Relaxed surfaces of C9Hf12Bi6Ga (P-31m)

Miller indices refer to the conventional cell with roughly a = 5.8 Å, c = 17.4 Å. A slab's termination, or an adsorbate's site, needn't be the most stable one. Unless it was free, the lattice is the bulk crystal's, which may come from another functional.

A (0001) slab (12 Bi, 18 C, 2 Ga and 24 Hf atoms), relaxed in r2SCAN:
56
Lattice="5.8074 0 0 0 10.0586 0 0 0 32.7324" pbc="T T F"
Ga 0.012 0 7.807
Bi 3.879 3.376 10.022
Bi 0.98 5.029 10.017
Bi 3.879 6.683 10.022
Bi 3.841 0 10.074
Bi 0.981 1.727 10.072
Bi 0.981 8.332 10.072
Hf 0.003 0 12.532
Hf 2.91 1.684 12.53
Hf 5.798 3.361 12.531
Hf 2.898 5.029 12.524
Hf 5.798 6.697 12.531
Hf 2.91 8.374 12.53
C 1.938 0 13.648
C 4.841 1.677 13.655
C 1.933 3.352 13.65
C 4.837 5.029 13.657
C 1.933 6.706 13.65
C 4.841 8.382 13.655
Hf 3.872 0 15.088
Hf 0.968 1.677 15.089
Hf 3.869 3.354 15.092
Hf 0.967 5.029 15.093
Hf 3.869 6.705 15.092
Hf 0.968 8.382 15.089
C 0.001 0 16.367
C 2.904 1.677 16.367
C 0 3.353 16.365
C 2.903 5.029 16.365
C 0 6.706 16.365
C 2.904 8.382 16.367
Hf 1.937 0 17.639
Hf 4.842 1.676 17.64
Hf 1.936 3.353 17.643
Hf 4.839 5.029 17.645
Hf 1.936 6.706 17.643
Hf 4.842 8.383 17.64
C 3.874 0 19.075
C 0.971 1.677 19.082
C 3.87 3.353 19.078
C 0.965 5.029 19.084
C 3.87 6.706 19.078
C 0.971 8.382 19.082
Hf 0.006 0 20.208
Hf 2.913 1.668 20.201
Hf 5.801 3.345 20.203
Hf 2.901 5.029 20.2
Hf 5.801 6.714 20.203
Hf 2.913 8.39 20.201
Bi 1.923 0 22.716
Bi 4.832 1.654 22.71
Bi 1.922 3.303 22.661
Bi 4.87 5.029 22.658
Bi 1.922 6.756 22.661
Bi 4.832 8.405 22.71
Ga 2.892 5.029 24.925

A (0001) slab (6 Bi, 9 C, 1 Ga and 12 Hf atoms), relaxed in r2SCAN with the first 15 atoms held:
28
Lattice="5.8074 0 0 -2.9037 5.0293 0 0 0 30.1901" pbc="T T F"
Hf 3.872 0 12.549
Hf 0.968 1.676 12.549
Hf -1.936 3.354 12.549
C 0 0 13.824
C 2.904 1.676 13.824
C 0 3.353 13.824
Hf 1.935 0 15.099
Hf -0.968 1.676 15.099
Hf 1.936 3.354 15.099
C 3.873 0 16.538
C 0.967 1.676 16.538
C -1.936 3.354 16.538
Hf 0 0 17.67
Hf 2.904 1.676 17.654
Hf 0 3.353 17.654
Bi 3.875 0 7.482
Bi 0.966 1.674 7.482
Bi -1.937 3.355 7.482
Hf 0 0 9.984
Hf 2.904 1.676 9.984
Hf 0 3.353 9.984
C 1.936 0 11.114
C -0.968 1.677 11.114
C 1.936 3.353 11.114
Bi 1.966 0 20.125
Bi -0.983 1.703 20.125
Bi 1.921 3.327 20.125
Ga 0 0 22.39

A (2-1-11) slab (24 Bi, 36 C, 4 Ga and 48 Hf atoms), relaxed in r2SCAN with the first 63 atoms held:
112
Lattice="10.0586 0 0 5.0293 17.9686 0 0 0 29.2187" pbc="T T F"
C 3.354 2.052 11.704
C 6.705 2.052 11.704
C 10.059 2.052 11.706
Ga 5.029 8.28 11.744
C 6.705 14.508 11.783
C 10.059 14.509 11.782
C 13.412 14.508 11.783
Hf 1.676 0.477 12.428
Hf 5.029 0.477 12.427
Hf 8.383 0.477 12.428
Hf 5.029 13.235 12.555
Hf 8.382 13.25 12.558
Hf 11.735 13.25 12.558
Bi 3.331 10.631 13.122
Bi 6.727 10.631 13.122
Bi 10.059 10.637 13.085
Bi 1.698 5.461 13.231
Bi 8.361 5.461 13.231
C 5.029 17.03 13.177
C 8.382 17.03 13.177
C 11.735 17.03 13.177
Bi 5.029 5.455 13.268
Hf 3.353 2.841 13.796
Hf 6.706 2.841 13.796
Hf 10.059 2.857 13.798
Hf 6.705 15.615 13.925
Hf 10.059 15.615 13.926
Hf 13.412 15.615 13.925
C 1.676 1.583 14.57
C 5.029 1.583 14.571
C 8.383 1.583 14.57
Ga 10.059 7.811 14.609
C 5.029 14.039 14.648
C 8.383 14.039 14.649
C 11.734 14.039 14.649
Hf 3.354 0.007 15.293
Hf 6.705 0.007 15.293
Hf 10.059 0.007 15.292
Hf 6.706 12.781 15.423
Hf 10.059 12.765 15.421
Hf 13.412 12.781 15.423
Bi 5.029 10.168 15.951
Bi 8.361 10.162 15.988
Bi 11.757 10.162 15.988
C 6.706 16.561 16.042
C 10.059 16.561 16.042
C 13.412 16.561 16.042
Bi 3.331 4.992 16.097
Bi 6.727 4.992 16.097
Bi 10.059 4.985 16.134
Hf 1.676 2.372 16.661
Hf 5.029 2.388 16.664
Hf 8.382 2.372 16.661
Hf 5.029 15.146 16.792
Hf 8.383 15.146 16.791
Hf 11.734 15.146 16.791
C 3.354 1.114 17.435
C 6.705 1.114 17.435
C 10.059 1.114 17.437
Ga 5.029 7.342 17.475
C 6.705 13.57 17.514
C 10.059 13.57 17.513
C 13.412 13.57 17.514
Bi 1.658 5.369 6.342
Bi 8.401 5.369 6.342
Bi 5.029 5.436 6.43
Hf 3.35 3.537 8.104
Hf 6.709 3.537 8.104
Hf 10.059 3.54 8.11
C 1.677 2.352 8.901
C 5.029 2.353 8.893
C 8.382 2.352 8.901
Hf 3.353 0.894 9.758
Hf 6.706 0.894 9.758
Hf 10.059 0.894 9.759
Bi 3.345 5.888 9.97
Bi 6.713 5.888 9.97
Bi 10.059 5.885 10.023
C 6.706 17.436 10.361
C 10.059 17.436 10.361
C 13.411 17.436 10.361
Hf 1.675 3.327 10.931
Hf 5.029 3.333 10.929
Hf 8.384 3.327 10.931
Hf 5.029 16.06 11.184
Hf 8.382 16.062 11.185
Hf 11.735 16.062 11.185
Hf 6.705 17.534 18.031
Hf 10.059 17.536 18.033
Hf 13.412 17.534 18.031
Hf 5.029 12.3 18.315
Hf 8.388 12.289 18.311
Hf 11.73 12.289 18.311
C 5.029 16.158 18.856
C 8.378 16.159 18.855
C 11.739 16.159 18.855
Bi 3.336 9.741 19.289
Bi 6.723 9.741 19.289
Bi 10.059 9.779 19.307
Hf 6.707 14.744 19.463
Hf 10.059 14.737 19.451
Hf 13.411 14.744 19.463
C 8.385 13.289 20.306
C 11.733 13.289 20.306
C 5.029 13.283 20.375
Hf 6.747 12.134 21.172
Hf 13.37 12.134 21.172
Hf 10.059 12.167 21.184
Bi 5.029 9.792 22.164
Ga 10.059 8.89 22.328
Bi 8.393 11.031 23.478
Bi 11.724 11.031 23.478

A (2-1-13) slab (24 Bi, 36 C, 4 Ga and 48 Hf atoms), relaxed in r2SCAN with the first 49 atoms held:
112
Lattice="10.0586 0 0 5.0293 19.7565 0 0 0 25.0391" pbc="T T F"
C 3.354 0.729 10.482
C 6.705 0.729 10.482
C 10.059 0.728 10.484
Hf 6.705 18.767 10.718
Hf 10.059 18.768 10.717
Hf 13.412 18.767 10.718
C 5.029 17.196 11.024
C 8.382 17.196 11.024
C 11.735 17.196 11.024
Hf 6.705 15.625 11.33
Hf 10.059 15.624 11.331
Hf 13.412 15.625 11.33
C 5.029 13.907 11.564
C 8.383 13.907 11.565
C 11.734 13.907 11.565
Bi 5.029 9.824 11.688
Bi 8.361 9.807 11.721
Bi 11.757 9.807 11.721
Hf 3.353 12.478 11.941
Hf 6.706 12.478 11.941
Hf 10.059 12.464 11.934
Ga 5.029 6.678 12.327
Hf 3.353 0.877 12.712
Hf 6.706 0.877 12.712
Hf 10.059 0.892 12.719
Bi 1.698 3.548 12.932
Bi 8.361 3.548 12.932
Bi 5.029 3.531 12.966
C 6.705 19.205 13.088
C 10.059 19.204 13.09
C 13.412 19.205 13.088
Hf 5.029 17.487 13.323
Hf 8.383 17.487 13.324
Hf 11.734 17.487 13.324
C 6.706 15.916 13.63
C 10.059 15.916 13.63
C 13.412 15.916 13.63
Hf 5.029 14.344 13.937
Hf 8.383 14.344 13.936
Hf 11.734 14.344 13.936
C 3.354 12.626 14.171
C 6.705 12.626 14.171
C 10.059 12.627 14.17
Bi 3.331 8.527 14.328
Bi 6.727 8.527 14.328
Bi 10.059 8.544 14.294
Hf 5.029 11.183 14.54
Hf 8.382 11.198 14.547
Hf 11.735 11.198 14.547
Bi 1.737 5.173 5.852
Bi 8.322 5.173 5.852
Bi 5.029 5.657 6.891
Hf 3.335 3.182 7.438
Hf 6.723 3.182 7.438
Hf 10.059 3.214 7.455
Ga 10.059 6.827 7.535
C 1.667 1.84 7.902
C 5.029 1.834 7.858
C 8.391 1.84 7.902
Hf 3.352 0.178 8.279
Hf 6.707 0.178 8.279
Hf 10.059 0.196 8.285
C 6.706 18.404 8.446
C 10.059 18.405 8.448
C 13.411 18.404 8.446
Hf 8.383 16.847 8.846
Hf 11.734 16.847 8.846
Hf 5.029 16.853 8.841
Bi 10.059 11.214 8.876
Bi 3.328 11.152 8.977
Bi 6.731 11.152 8.977
C 6.703 15.179 9.003
C 10.059 15.188 9.009
C 13.414 15.179 9.003
Hf 5.029 13.778 9.347
Hf 8.386 13.776 9.348
Hf 11.732 13.776 9.348
Bi 3.336 4.901 9.928
Bi 6.722 4.901 9.928
Bi 10.059 4.869 10.037
Hf 1.676 2.18 10.107
Hf 5.029 2.175 10.103
Hf 8.383 2.18 10.107
Hf 6.699 19.325 15.314
Hf 10.059 19.318 15.318
Hf 13.418 19.325 15.314
Bi 3.308 2.137 15.739
Bi 6.751 2.137 15.739
Bi 10.059 2.188 15.724
C 5.029 17.916 15.652
C 8.383 17.92 15.656
C 11.735 17.92 15.656
Hf 6.706 16.249 15.812
Hf 10.059 16.244 15.816
Hf 13.411 16.249 15.812
C 5.029 14.678 16.218
C 8.379 14.686 16.217
C 11.738 14.686 16.217
Hf 3.352 13.144 16.38
Hf 6.707 13.144 16.38
Hf 10.059 13.139 16.37
Ga 10.059 6.427 16.722
C 5.029 11.428 16.791
C 8.388 11.465 16.752
C 11.73 11.465 16.752
Bi 5.029 7.52 17.134
Hf 3.316 10.063 17.075
Hf 6.743 10.063 17.075
Hf 10.059 10.072 17.088
Ga 5.029 4.149 17.351
Bi 8.381 7.981 18.552
Bi 11.736 7.981 18.552

A (11-20) slab (24 Bi, 36 C, 4 Ga and 48 Hf atoms), relaxed in r2SCAN with the first 68 atoms held:
112
Lattice="10.0586 0 0 0 17.7324 0 0 0 31.4792" pbc="T T F"
C 0 2.714 12.353
C 3.354 2.714 12.351
C 6.705 2.714 12.351
Hf 0 16.457 12.353
Hf 3.354 16.457 12.352
Hf 6.705 16.457 12.352
Hf 1.676 1.275 13.32
Hf 5.029 1.275 13.319
Hf 8.383 1.275 13.32
Bi 1.698 6.324 13.307
Bi 5.029 6.324 13.345
Bi 8.361 6.324 13.307
C 1.676 15.019 13.32
C 5.029 15.019 13.319
C 8.383 15.019 13.32
C 0 0 14.288
C 3.353 0 14.288
C 6.706 0 14.288
Hf 0 3.846 14.288
Hf 3.353 3.83 14.288
Hf 6.706 3.83 14.288
Ga 0 8.866 14.288
Hf 0 13.886 14.288
Hf 3.353 13.902 14.288
Hf 6.706 13.902 14.288
Bi 5.029 11.408 15.231
C 1.676 2.714 15.255
C 5.029 2.714 15.257
C 8.383 2.714 15.255
Bi 1.698 11.408 15.268
Bi 8.361 11.408 15.268
Hf 1.676 16.457 15.255
Hf 5.029 16.457 15.256
Hf 8.383 16.457 15.255
Hf 0 1.275 16.223
Hf 3.354 1.275 16.224
Hf 6.705 1.275 16.224
Bi 0 6.324 16.249
Bi 3.331 6.324 16.211
Bi 6.727 6.324 16.211
C 0 15.019 16.223
C 3.354 15.019 16.224
C 6.705 15.019 16.224
C 1.676 0 17.191
C 5.029 0 17.191
C 8.382 0 17.191
Hf 1.676 3.83 17.191
Hf 5.029 3.846 17.191
Hf 8.382 3.83 17.191
Ga 5.029 8.866 17.191
Hf 1.676 13.902 17.191
Hf 5.029 13.886 17.191
Hf 8.382 13.902 17.191
Bi 0 11.408 18.134
C 0 2.714 18.16
C 3.354 2.714 18.159
C 6.705 2.714 18.159
Bi 3.331 11.408 18.172
Bi 6.727 11.408 18.172
Hf 0 16.457 18.16
Hf 3.354 16.457 18.159
Hf 6.705 16.457 18.159
Hf 1.676 1.275 19.128
Hf 5.029 1.275 19.126
Hf 8.383 1.275 19.128
C 1.676 15.019 19.128
C 5.029 15.019 19.126
C 8.383 15.019 19.128
Bi 1.541 4.958 6.37
Bi 8.518 4.958 6.37
Bi 5.029 5.708 7.139
Hf 3.315 3.619 8.551
Hf 6.744 3.619 8.551
Hf 0 3.669 8.594
C 1.673 2.582 9.537
C 5.029 2.571 9.475
C 8.385 2.582 9.537
Bi 3.372 6.258 10.039
Bi 6.687 6.258 10.039
Bi 0 6.269 10.237
Hf 0 1.3 10.603
Hf 3.352 1.29 10.595
Hf 6.707 1.29 10.595
Hf 5.029 3.847 11.376
Hf 1.685 3.862 11.387
Hf 8.373 3.862 11.387
C 1.678 17.678 11.396
C 5.029 17.674 11.392
C 8.38 17.678 11.396
C 0 0.055 20.078
C 3.349 0.061 20.086
C 6.709 0.061 20.086
Hf 0 13.853 20.085
Hf 3.362 13.874 20.129
Hf 6.697 13.874 20.129
Ga 0 9.47 20.43
Hf 1.671 16.447 20.877
Hf 8.388 16.447 20.877
Hf 5.029 16.457 20.867
Bi 1.77 11.561 21.582
Bi 8.288 11.561 21.582
Bi 5.029 11.61 21.772
C 0 15.203 22.009
C 3.359 15.181 21.957
C 6.7 15.181 21.957
Hf 1.67 14.16 22.95
Hf 8.389 14.16 22.95
Hf 5.029 14.361 23.092
Bi 0 12.267 24.654
Ga 5.029 12.12 24.762
Bi 2.965 13.626 25.633
Bi 7.094 13.626 25.633
